Relaxed structures: Cd3BiClI2

In Cd3BiClI2, every Cd atom was replaced by Mg, Zn or Hg. Each began in the structure of Cd3BiClI2, and the atoms and the lattice relaxed within its symmetry.

Cd3BiClI2 (Pm), relaxed in r2SCAN (our DFT code):
{"group": "Pm", "cell": {"a": 7.278, "b": 4.861, "c": 7.779, "beta": 96.1}, "sites": [["Bi", "1a", 0.6486, 0, 0.8192], ["Cd", "1a", 0.7672, 0, 0.4883], ["Cd", "1a", 0.9851, 0, 0.0277], ["Cd", "1b", 0.5001, 0.5, 0.9197], ["Cl", "1b", 0.148, 0.5, 0.9416], ["I", "1a", 0.1256, 0, 0.3797], ["I", "1b", 0.6032, 0.5, 0.3092]]}

Cd3BiClI2 (Pm), relaxed in LDA+SOC (our DFT code):
{"group": "Pm", "cell": {"a": 6.94, "b": 4.747, "c": 7.493, "beta": 99.19}, "sites": [["Bi", "1a", 0.6351, 0, 0.8066], ["Cd", "1a", 0.7827, 0, 0.4861], ["Cd", "1a", 0.9815, 0, 0.0438], ["Cd", "1b", 0.48, 0.5, 0.9058], ["Cl", "1b", 0.1267, 0.5, 0.9415], ["I", "1a", 0.1579, 0, 0.4022], ["I", "1b", 0.614, 0.5, 0.2995]]}

Cd3BiClI2 (Pm), relaxed in r2SCAN+D4+SOC (our DFT code):
{"group": "Pm", "cell": {"a": 7.127, "b": 4.863, "c": 7.652, "beta": 98.49}, "sites": [["Bi", "1a", 0.6369, 0, 0.8121], ["Cd", "1a", 0.7787, 0, 0.4913], ["Cd", "1a", 0.9802, 0, 0.0401], ["Cd", "1b", 0.4842, 0.5, 0.904], ["Cl", "1b", 0.1319, 0.5, 0.9396], ["I", "1a", 0.1479, 0, 0.3976], ["I", "1b", 0.618, 0.5, 0.3008]]}

Cd3BiClI2 (Pm), relaxed in B1WC (VASP):
{"group": "Pm", "cell": {"a": 7.239, "b": 4.779, "c": 7.718, "beta": 94.62}, "sites": [["Bi", "1a", 0.6554, 0, 0.8224], ["Cd", "1a", 0.7614, 0, 0.4842], ["Cd", "1a", 0.9896, 0, 0.0221], ["Cd", "1b", 0.5071, 0.5, 0.9296], ["Cl", "1b", 0.154, 0.5, 0.9412], ["I", "1a", 0.1183, 0, 0.3714], ["I", "1b", 0.5919, 0.5, 0.3145]]}

Cd3BiClI2 (Pm), relaxed in AM05 (SIESTA):
{"group": "Pm", "cell": {"a": 7.178, "b": 4.809, "c": 7.637, "beta": 95.93}, "sites": [["Bi", "1a", 0.648, 0, 0.8192], ["Cd", "1a", 0.7697, 0, 0.4845], ["Cd", "1a", 0.9883, 0, 0.0276], ["Cd", "1b", 0.4985, 0.5, 0.9237], ["Cl", "1b", 0.1439, 0.5, 0.9357], ["I", "1a", 0.1327, 0, 0.3823], ["I", "1b", 0.5968, 0.5, 0.3124]]}

Mg3BiClI2 (Pm), relaxed in PBEsol (VASP):
{"group": "Pm", "cell": {"a": 7.225, "b": 4.635, "c": 7.633, "beta": 90.92}, "sites": [["Bi", "1a", 0.6844, 0, 0.1605], ["Cl", "1b", 0.1823, 0.5, 0.0718], ["I", "1a", 0.0829, 0, 0.6536], ["I", "1b", 0.5471, 0.5, 0.658], ["Mg", "1a", 0.0297, 0, 0.0112], ["Mg", "1a", 0.7279, 0, 0.5203], ["Mg", "1b", 0.5235, 0.5, 0.0392]]}

Mg3BiClI2 (Pm), relaxed in LDA+SOC (our DFT code):
{"group": "Pm", "cell": {"a": 7.104, "b": 4.583, "c": 7.488, "beta": 91.51}, "sites": [["Bi", "1a", 0.6843, 0, 0.1581], ["Cl", "1b", 0.1818, 0.5, 0.0772], ["I", "1a", 0.0871, 0, 0.654], ["I", "1b", 0.541, 0.5, 0.6531], ["Mg", "1a", 0.0337, 0, 0.0152], ["Mg", "1a", 0.7272, 0, 0.521], ["Mg", "1b", 0.5226, 0.5, 0.0359]]}

Mg3BiClI2 (Pm), relaxed in r2SCAN+D4+SOC (our DFT code):
{"group": "Pm", "cell": {"a": 7.28, "b": 4.613, "c": 7.606, "beta": 90.35}, "sites": [["Bi", "1a", 0.6866, 0, 0.1586], ["Cl", "1b", 0.1849, 0.5, 0.0755], ["I", "1a", 0.0783, 0, 0.6505], ["I", "1b", 0.5464, 0.5, 0.6586], ["Mg", "1a", 0.0309, 0, 0.0117], ["Mg", "1a", 0.7264, 0, 0.5179], ["Mg", "1b", 0.5243, 0.5, 0.0418]]}

Mg3BiClI2 (Pm), relaxed in B1WC (VASP):
{"group": "Pm", "cell": {"a": 7.208, "b": 4.616, "c": 7.618, "beta": 91.11}, "sites": [["Bi", "1a", 0.6856, 0, 0.1598], ["Cl", "1b", 0.1836, 0.5, 0.0716], ["I", "1a", 0.0804, 0, 0.6551], ["I", "1b", 0.5472, 0.5, 0.6579], ["Mg", "1a", 0.0303, 0, 0.0121], ["Mg", "1a", 0.7264, 0, 0.5191], ["Mg", "1b", 0.5244, 0.5, 0.0391]]}

Mg3BiClI2 (Pm), relaxed in HSE06 (our DFT code):
{"group": "Pm", "cell": {"a": 7.369, "b": 4.624, "c": 7.737, "beta": 90.42}, "sites": [["Bi", "1a", 0.6891, 0, 0.1611], ["Cl", "1b", 0.1884, 0.5, 0.0673], ["I", "1a", 0.0704, 0, 0.6549], ["I", "1b", 0.5501, 0.5, 0.6614], ["Mg", "1a", 0.028, 0, 0.0098], ["Mg", "1a", 0.7252, 0, 0.5174], ["Mg", "1b", 0.5265, 0.5, 0.0427]]}

Zn3BiClI2 (Pm), unstable to distortion according to a learned potential, relaxed in PBEsol (VASP):
{"group": "Pm", "cell": {"a": 7.012, "b": 4.404, "c": 7.274, "beta": 91.5}, "sites": [["Bi", "1a", 0.6773, 0, 0.8347], ["Cl", "1b", 0.1803, 0.5, 0.9234], ["I", "1a", 0.0882, 0, 0.3594], ["I", "1b", 0.5629, 0.5, 0.33], ["Zn", "1a", 0.0076, 0, 0.0074], ["Zn", "1a", 0.7425, 0, 0.4815], ["Zn", "1b", 0.519, 0.5, 0.949]]}

Zn3BiClI2 (Pm), unstable to distortion according to a learned potential, relaxed in LDA+SOC (our DFT code):
{"group": "Pm", "cell": {"a": 6.943, "b": 4.297, "c": 7.161, "beta": 91.36}, "sites": [["Bi", "1a", 0.682, 0, 0.8362], ["Cl", "1b", 0.1822, 0.5, 0.918], ["I", "1a", 0.0865, 0, 0.3607], ["I", "1b", 0.5538, 0.5, 0.3329], ["Zn", "1a", 0.0156, 0, 0.0038], ["Zn", "1a", 0.7394, 0, 0.4801], ["Zn", "1b", 0.5182, 0.5, 0.9536]]}

Zn3BiClI2 (Pm), unstable to distortion according to a learned potential, relaxed in r2SCAN+D4+SOC (our DFT code):
{"group": "Pm", "cell": {"a": 7.02, "b": 4.428, "c": 7.265, "beta": 92.97}, "sites": [["Bi", "1a", 0.6726, 0, 0.8333], ["Cl", "1b", 0.174, 0.5, 0.9216], ["I", "1a", 0.0947, 0, 0.3685], ["I", "1b", 0.5711, 0.5, 0.3249], ["Zn", "1a", 0.004, 0, 0.0135], ["Zn", "1a", 0.7479, 0, 0.4842], ["Zn", "1b", 0.5134, 0.5, 0.9393]]}

Zn3BiClI2 (Pm), unstable to distortion according to a learned potential, relaxed in B1WC (VASP):
{"group": "Pm", "cell": {"a": 6.997, "b": 4.393, "c": 7.267, "beta": 91.32}, "sites": [["Bi", "1a", 0.6782, 0, 0.8352], ["Cl", "1b", 0.1806, 0.5, 0.9246], ["I", "1a", 0.0868, 0, 0.3582], ["I", "1b", 0.5634, 0.5, 0.33], ["Zn", "1a", 0.0076, 0, 0.0071], ["Zn", "1a", 0.7414, 0, 0.4823], ["Zn", "1b", 0.5197, 0.5, 0.9479]]}

Zn3BiClI2 (Pm), unstable to distortion according to a learned potential, relaxed in HSE06 (our DFT code):
{"group": "Pm", "cell": {"a": 7.171, "b": 4.462, "c": 7.42, "beta": 91.17}, "sites": [["Bi", "1a", 0.681, 0, 0.8362], ["Cl", "1b", 0.1864, 0.5, 0.9272], ["I", "1a", 0.0775, 0, 0.3547], ["I", "1b", 0.5649, 0.5, 0.331], ["Zn", "1a", 0.0064, 0, 0.0055], ["Zn", "1a", 0.7388, 0, 0.4853], ["Zn", "1b", 0.5227, 0.5, 0.9455]]}

Hg3BiClI2 (Pm), relaxed in PBEsol (VASP):
{"group": "Pm", "cell": {"a": 6.98, "b": 4.949, "c": 7.539, "beta": 101.35}, "sites": [["Bi", "1a", 0.6198, 0, 0.8016], ["Cl", "1b", 0.1056, 0.5, 0.917], ["Hg", "1a", 0.81, 0, 0.5117], ["Hg", "1a", 0.9506, 0, 0.0689], ["Hg", "1b", 0.4602, 0.5, 0.882], ["I", "1a", 0.1819, 0, 0.4139], ["I", "1b", 0.6495, 0.5, 0.2904]]}

Hg3BiClI2 (Pm), relaxed in LDA+SOC (our DFT code):
{"group": "Pm", "cell": {"a": 6.855, "b": 4.805, "c": 7.391, "beta": 101.26}, "sites": [["Bi", "1a", 0.6237, 0, 0.8036], ["Cl", "1b", 0.0963, 0.5, 0.9137], ["Hg", "1a", 0.8099, 0, 0.5062], ["Hg", "1a", 0.9563, 0, 0.0745], ["Hg", "1b", 0.4518, 0.5, 0.8814], ["I", "1a", 0.1913, 0, 0.4189], ["I", "1b", 0.6486, 0.5, 0.2872]]}

Hg3BiClI2 (Pm), relaxed in r2SCAN+D4+SOC (our DFT code):
{"group": "Pm", "cell": {"a": 7.019, "b": 4.946, "c": 7.54, "beta": 100.79}, "sites": [["Bi", "1a", 0.6222, 0, 0.8068], ["Cl", "1b", 0.101, 0.5, 0.9031], ["Hg", "1a", 0.8192, 0, 0.5211], ["Hg", "1a", 0.9474, 0, 0.0728], ["Hg", "1b", 0.4574, 0.5, 0.8785], ["I", "1a", 0.1839, 0, 0.4102], ["I", "1b", 0.6467, 0.5, 0.2929]]}

Hg3BiClI2 (Pm), relaxed in B1WC (VASP):
{"group": "Pm", "cell": {"a": 6.938, "b": 4.937, "c": 7.539, "beta": 101.08}, "sites": [["Bi", "1a", 0.6211, 0, 0.8029], ["Cl", "1b", 0.1091, 0.5, 0.9202], ["Hg", "1a", 0.8073, 0, 0.5113], ["Hg", "1a", 0.951, 0, 0.0681], ["Hg", "1b", 0.4631, 0.5, 0.88], ["I", "1a", 0.1786, 0, 0.411], ["I", "1b", 0.6476, 0.5, 0.2919]]}

Hg3BiClI2 (Pm), relaxed in HSE06 (our DFT code):
{"group": "Pm", "cell": {"a": 7.252, "b": 4.98, "c": 7.745, "beta": 99.28}, "sites": [["Bi", "1a", 0.6316, 0, 0.8092], ["Cl", "1b", 0.1324, 0.5, 0.9239], ["Hg", "1a", 0.8004, 0, 0.5116], ["Hg", "1a", 0.9488, 0, 0.0573], ["Hg", "1b", 0.4771, 0.5, 0.8913], ["I", "1a", 0.1504, 0, 0.3929], ["I", "1b", 0.6372, 0.5, 0.2993]]}

Hg3BiClI2 (Pm), relaxed in AM05 (SIESTA):
{"group": "Pm", "cell": {"a": 6.883, "b": 4.815, "c": 7.397, "beta": 100.11}, "sites": [["Bi", "1a", 0.6267, 0, 0.814], ["Cl", "1b", 0.0853, 0.5, 0.9102], ["Hg", "1a", 0.8088, 0, 0.5112], ["Hg", "1a", 0.9547, 0, 0.0845], ["Hg", "1b", 0.4378, 0.5, 0.86], ["I", "1a", 0.1975, 0, 0.4231], ["I", "1b", 0.667, 0.5, 0.2823]]}

Hg3BiClI2 (Pm), held on the lattice of Cd3BiClI2, relaxed in r2SCAN (our DFT code):
{"group": "Pm", "cell": {"a": 7.276, "b": 4.862, "c": 7.777, "beta": 96.15}, "sites": [["Bi", "1a", 0.6409, 0, 0.8195], ["Cl", "1b", 0.1225, 0.5, 0.916], ["Hg", "1a", 0.8063, 0, 0.5139], ["Hg", "1a", 0.9448, 0, 0.0624], ["Hg", "1b", 0.4691, 0.5, 0.8925], ["I", "1a", 0.1565, 0, 0.3816], ["I", "1b", 0.6377, 0.5, 0.2996]]}

Hg3BiClI2 (Pm), held on the lattice of Cd3BiClI2, relaxed in PBEsol (VASP):
{"group": "Pm", "cell": {"a": 7.349, "b": 4.74, "c": 7.761, "beta": 94.11}, "sites": [["Bi", "1a", 0.6514, 0, 0.8231], ["Cl", "1b", 0.1359, 0.5, 0.9239], ["Hg", "1a", 0.791, 0, 0.4994], ["Hg", "1a", 0.9553, 0, 0.0502], ["Hg", "1b", 0.4801, 0.5, 0.9143], ["I", "1a", 0.1423, 0, 0.3713], ["I", "1b", 0.6216, 0.5, 0.3032]]}

Hg3BiClI2 (Pm), held on the lattice of Cd3BiClI2, relaxed in LDA+SOC (our DFT code):
{"group": "Pm", "cell": {"a": 6.939, "b": 4.748, "c": 7.492, "beta": 99.18}, "sites": [["Bi", "1a", 0.6323, 0, 0.8085], ["Cl", "1b", 0.1051, 0.5, 0.9194], ["Hg", "1a", 0.8047, 0, 0.502], ["Hg", "1a", 0.9549, 0, 0.0707], ["Hg", "1b", 0.4577, 0.5, 0.8907], ["I", "1a", 0.1806, 0, 0.406], ["I", "1b", 0.6425, 0.5, 0.288]]}

Hg3BiClI2 (Pm), held on the lattice of Cd3BiClI2, relaxed in r2SCAN+D4+SOC (our DFT code):
{"group": "Pm", "cell": {"a": 7.126, "b": 4.863, "c": 7.651, "beta": 98.49}, "sites": [["Bi", "1a", 0.6336, 0, 0.8139], ["Cl", "1b", 0.1095, 0.5, 0.9087], ["Hg", "1a", 0.8123, 0, 0.5156], ["Hg", "1a", 0.9475, 0, 0.0705], ["Hg", "1b", 0.4601, 0.5, 0.8842], ["I", "1a", 0.1728, 0, 0.3983], ["I", "1b", 0.6421, 0.5, 0.2943]]}

Hg3BiClI2 (Pm), held on the lattice of Cd3BiClI2, relaxed in B1WC (VASP):
{"group": "Pm", "cell": {"a": 7.232, "b": 4.781, "c": 7.715, "beta": 94.9}, "sites": [["Bi", "1a", 0.6463, 0, 0.8211], ["Cl", "1b", 0.1324, 0.5, 0.9275], ["Hg", "1a", 0.7917, 0, 0.5014], ["Hg", "1a", 0.9537, 0, 0.0526], ["Hg", "1b", 0.4792, 0.5, 0.9064], ["I", "1a", 0.146, 0, 0.375], ["I", "1b", 0.6286, 0.5, 0.3013]]}

Hg3BiClI2 (Pm), held on the lattice of Cd3BiClI2, relaxed in HSE06 (our DFT code):
{"group": "Pm", "cell": {"a": 7.519, "b": 4.808, "c": 7.9, "beta": 92.87}, "sites": [["Bi", "1a", 0.6563, 0, 0.8283], ["Cl", "1b", 0.1493, 0.5, 0.925], ["Hg", "1a", 0.7847, 0, 0.5037], ["Hg", "1a", 0.9538, 0, 0.0452], ["Hg", "1b", 0.4863, 0.5, 0.9089], ["I", "1a", 0.1252, 0, 0.3621], ["I", "1b", 0.6222, 0.5, 0.3121]]}
